Relaxed structures from a DFT study of gaseous CdCl2; name: cadmium dichloride

They can include metastable forms and fragments. An ion may have rearranged or come apart. Learned potentials proposed many of the starting structures.

The neutral form of CdCl2 (1 Cd and 2 Cl atoms, singlet), relaxed in ωB97X-D3(BJ):
3
pbc="F F F"
Cd 0 0.001 0
Cl 2.116 -0.192 0.777
Cl -2.116 0.192 -0.776

The cation of CdCl2 (1 Cd and 2 Cl atoms, charge +1, doublet), relaxed in ωB97X-D3(BJ):
3
pbc="F F F"
Cd 0.076 -0.036 -0.011
Cl 2.059 -0.996 -0.288
Cl -2.135 1.033 0.299

The anion of CdCl2 (1 Cd and 2 Cl atoms, charge -1, doublet), relaxed in ωB97X-D3(BJ):
3
pbc="F F F"
Cd 0.169 -0.582 -0.595
Cl 1.908 0.118 1.031
Cl -2.077 0.464 -0.436
